Relaxed structures: I-42m Zr3GeO8(001) on P2/c InNbO4(010)

1 cell of Zr3GeO8(001) on 1 of InNbO4(010), with [100] along [100]; the film is strained by +2.9% and −3.3% in the plane and +0.7% along its normal. The learned potential PET-MAD placed the film on the substrate, for up to three pairs of terminations. DFT then relaxed up to 6 Å on each side of the interface, with the rest of the substrate held and the rest of the film rigid, and the same atoms of each slab alone.

The interface (4 Ge, 8 In, 8 Nb, 64 O and 12 Zr atoms), relaxed in r2SCAN+rVV10:
96
Lattice="4.8492 0 0 0.092 5.1455 0 0 0 57.6" pbc="T T F"
O 3.589 0.301 7.194
O 1.299 2.284 7.196
In 4.914 3.867 7.78
Nb 2.443 1.291 8.288
O 3.533 2.829 8.852
O 1.451 4.896 8.852
O 3.486 0.286 9.992
O 1.409 2.29 9.992
Nb 2.494 3.861 10.481
In 0.023 1.287 11.231
O 3.738 3.071 11.637
O 1.246 4.646 11.636
O 3.691 0.507 12.976
O 1.204 2.065 12.976
In 0.069 3.859 13.347
Nb 2.448 1.286 14.154
O 3.522 2.887 14.6
O 1.465 4.831 14.6
O 3.476 0.314 15.774
O 1.419 2.259 15.774
Nb 2.494 3.859 16.219
In 0.023 1.286 17.026
O 3.737 3.08 17.398
O 1.25 4.638 17.398
O 3.691 0.507 18.759
O 1.204 2.065 18.759
In 0.069 3.859 19.131
Nb 2.448 1.286 19.938
O 3.522 2.887 20.383
O 1.465 4.831 20.383
O 3.476 0.314 21.557
O 1.419 2.259 21.557
Nb 2.494 3.859 22.003
In 0.023 1.286 22.81
O 3.737 3.08 23.181
O 1.25 4.638 23.181
O 3.689 0.498 24.522
O 1.208 2.074 24.522
In 0.071 3.859 24.919
Nb 2.448 1.285 25.694
O 3.546 2.862 26.179
O 1.447 4.853 26.18
O 3.483 0.275 27.292
O 1.422 2.291 27.294
Nb 2.502 3.855 27.815
In 0.031 1.28 28.494
O 3.696 3.031 29.018
O 1.306 4.673 29.02
O 3.805 0.343 30.142
O 1.103 2.213 30.146
Zr 0.075 3.853 30.822
Zr 2.454 1.275 31.28
O 3.514 2.906 31.952
O 1.497 4.781 31.951
O 3.733 0.256 32.837
O 1.19 2.28 32.845
Ge 0.035 1.267 33.721
Zr 2.507 3.841 33.697
O 1.079 0.179 34.637
O 3.841 2.356 34.637
O 1.523 2.853 35.396
O 3.494 4.829 35.393
Zr 2.462 1.268 36.279
Zr 0.084 3.841 36.421
O 0.988 0.275 37.289
O 3.935 2.261 37.288
O 1.436 2.757 38.032
O 3.578 4.923 38.032
Ge 2.508 3.839 38.948
Zr 0.037 1.266 38.973
O 3.574 2.799 39.901
O 1.438 4.876 39.9
O 3.893 0.285 40.642
O 1.026 2.242 40.643
Zr 0.084 3.841 41.54
Zr 2.462 1.268 41.682
O 3.458 2.848 42.55
O 1.557 4.834 42.55
O 3.814 0.184 43.293
O 1.108 2.35 43.293
Ge 0.037 1.266 44.21
Zr 2.508 3.839 44.234
O 1.103 0.226 45.162
O 3.816 2.303 45.161
O 1.508 2.882 45.945
O 3.505 4.796 45.946
Zr 2.465 1.269 46.763
Zr 0.086 3.845 47.022
O 0.998 0.317 47.773
O 3.922 2.234 47.774
O 1.361 2.824 48.749
O 3.65 4.878 48.745
Zr 0.035 1.275 49.447
Ge 2.507 3.85 49.694
O 3.589 2.619 50.404
O 1.425 5.083 50.402

The strained slab of I-42m Zr3GeO8(001) alone (4 Ge, 32 O and 12 Zr atoms), relaxed in r2SCAN+rVV10:
48
Lattice="4.8492 0 0 0.092 5.1455 0 0 0 33.6" pbc="T T F"
O 3.745 0.083 6.669
O 1.193 2.445 6.67
Zr 0.09 3.837 7.593
Zr 2.468 1.264 7.675
O 3.483 2.817 8.518
O 1.548 4.853 8.518
O 3.803 0.18 9.354
O 1.137 2.343 9.355
Ge 0.045 1.261 10.236
Zr 2.516 3.834 10.245
O 1.11 0.203 11.17
O 3.829 2.318 11.17
O 1.526 2.854 11.933
O 3.506 4.813 11.933
Zr 2.471 1.261 12.818
Zr 0.092 3.834 12.96
O 0.996 0.268 13.827
O 3.944 2.254 13.827
O 1.444 2.75 14.57
O 3.587 4.916 14.57
Zr 0.046 1.259 15.511
Ge 2.516 3.832 15.487
O 3.582 2.792 16.439
O 1.446 4.869 16.439
O 3.902 0.278 17.181
O 1.035 2.235 17.182
Zr 0.092 3.834 18.079
Zr 2.471 1.262 18.221
O 3.467 2.841 19.088
O 1.565 4.827 19.088
O 3.823 0.178 19.831
O 1.117 2.343 19.831
Ge 0.046 1.259 20.748
Zr 2.516 3.832 20.772
O 1.112 0.219 21.7
O 3.825 2.296 21.7
O 1.517 2.875 22.484
O 3.514 4.789 22.484
Zr 2.474 1.262 23.301
Zr 0.095 3.839 23.56
O 1.007 0.31 24.311
O 3.931 2.227 24.312
O 1.369 2.817 25.288
O 3.659 4.871 25.284
Zr 0.044 1.269 25.986
Ge 2.516 3.843 26.233
O 3.598 2.612 26.942
O 1.434 5.076 26.941

The interface (4 Ge, 8 In, 8 Nb, 64 O and 12 Zr atoms), relaxed in r2SCAN+rVV10:
96
Lattice="4.8492 0 0 0.092 5.1455 0 0 0 57.6" pbc="T T F"
O 3.589 0.301 7.173
O 1.299 2.284 7.176
In 4.914 3.867 7.76
Nb 2.443 1.291 8.267
O 3.533 2.829 8.831
O 1.451 4.896 8.832
O 3.486 0.286 9.971
O 1.409 2.29 9.971
Nb 2.494 3.861 10.46
In 0.023 1.287 11.21
O 3.738 3.071 11.616
O 1.246 4.646 11.616
O 3.691 0.507 12.955
O 1.204 2.065 12.955
In 0.069 3.859 13.327
Nb 2.448 1.286 14.134
O 3.522 2.887 14.579
O 1.465 4.831 14.579
O 3.476 0.314 15.754
O 1.419 2.259 15.754
Nb 2.494 3.859 16.199
In 0.023 1.286 17.006
O 3.737 3.08 17.377
O 1.25 4.638 17.377
O 3.691 0.507 18.738
O 1.204 2.065 18.738
In 0.069 3.859 19.11
Nb 2.448 1.286 19.917
O 3.522 2.887 20.362
O 1.465 4.831 20.362
O 3.476 0.314 21.537
O 1.419 2.259 21.537
Nb 2.494 3.859 21.982
In 0.023 1.286 22.789
O 3.737 3.08 23.161
O 1.25 4.638 23.161
O 3.68 0.496 24.496
O 1.216 2.075 24.496
In 0.069 3.858 24.892
Nb 2.448 1.285 25.681
O 3.552 2.857 26.162
O 1.435 4.859 26.162
O 3.523 0.281 27.256
O 1.37 2.29 27.255
Nb 2.491 3.858 27.747
In 4.87 1.286 28.508
O 3.483 2.999 29.081
O 1.499 4.714 29.08
O 3.825 0.31 30.227
O 1.067 2.259 30.227
Zr 2.493 3.856 30.965
Ge 4.872 1.282 31.277
O 1.11 0.13 32.031
O 3.785 2.434 32.035
O 1.472 2.818 32.732
O 3.512 4.888 32.729
Zr 2.439 1.275 33.663
Zr 4.908 3.843 33.758
O 3.922 2.26 34.65
O 0.969 0.272 34.651
O 1.415 2.761 35.392
O 3.568 4.912 35.394
Zr 4.87 1.264 36.329
Ge 2.491 3.837 36.304
O 3.557 2.797 37.257
O 1.421 4.874 37.257
O 3.876 0.283 37.999
O 1.009 2.24 37.999
Zr 4.916 3.839 38.896
Zr 2.446 1.267 39.038
O 3.442 2.846 39.906
O 1.54 4.832 39.906
O 3.797 0.182 40.649
O 1.091 2.348 40.649
Ge 4.87 1.264 41.566
Zr 2.491 3.837 41.59
O 1.086 0.224 42.518
O 3.799 2.301 42.518
O 1.498 2.856 43.26
O 3.48 4.813 43.26
Zr 2.446 1.266 44.157
Zr 4.916 3.839 44.299
O 0.971 0.273 45.167
O 3.919 2.259 45.167
O 1.406 2.75 45.927
O 3.577 4.926 45.927
Ge 2.491 3.837 46.818
Zr 4.871 1.264 46.86
O 3.575 2.795 47.743
O 1.411 4.881 47.746
O 3.853 0.264 48.579
O 1.042 2.263 48.578
Zr 0.069 3.837 49.42
Zr 2.448 1.264 49.561
O 3.616 2.657 50.435
O 1.364 5.023 50.436

The strained slab of I-42m Zr3GeO8(001) alone (4 Ge, 32 O and 12 Zr atoms), relaxed in r2SCAN+rVV10:
48
Lattice="4.8492 0 0 0.092 5.1455 0 0 0 33.6" pbc="T T F"
O 3.835 0.348 6.68
O 1.23 2.804 6.677
Ge 0.106 1.571 7.342
Zr 2.581 4.125 7.616
O 1.236 0.55 8.288
O 3.894 2.601 8.366
O 1.595 3.147 9.314
O 3.552 5.036 9.294
Zr 2.365 1.418 10.081
Zr 4.848 3.886 10.304
O 0.993 0.318 11.103
O 3.908 2.26 11.112
O 1.394 2.767 11.895
O 3.615 4.878 11.935
Zr 4.87 1.25 12.825
Ge 2.491 3.823 12.801
O 3.557 2.783 13.753
O 1.421 4.86 13.752
O 3.877 0.27 14.495
O 1.009 2.227 14.495
Zr 4.917 3.825 15.392
Zr 2.446 1.253 15.534
O 3.442 2.832 16.402
O 1.54 4.818 16.402
O 3.798 0.169 17.145
O 1.091 2.334 17.145
Ge 4.87 1.251 18.062
Zr 2.491 3.823 18.086
O 1.087 0.21 19.014
O 3.8 2.287 19.014
O 1.498 2.842 19.756
O 3.48 4.799 19.756
Zr 2.446 1.252 20.654
Zr 4.916 3.825 20.795
O 0.971 0.26 21.663
O 3.919 2.245 21.663
O 1.406 2.736 22.423
O 3.578 4.912 22.423
Ge 2.492 3.823 23.314
Zr 4.871 1.25 23.356
O 3.575 2.781 24.239
O 1.412 4.867 24.242
O 3.854 0.25 25.075
O 1.043 2.249 25.074
Zr 0.07 3.823 25.916
Zr 2.448 1.25 26.057
O 3.616 2.643 26.931
O 1.364 5.009 26.933
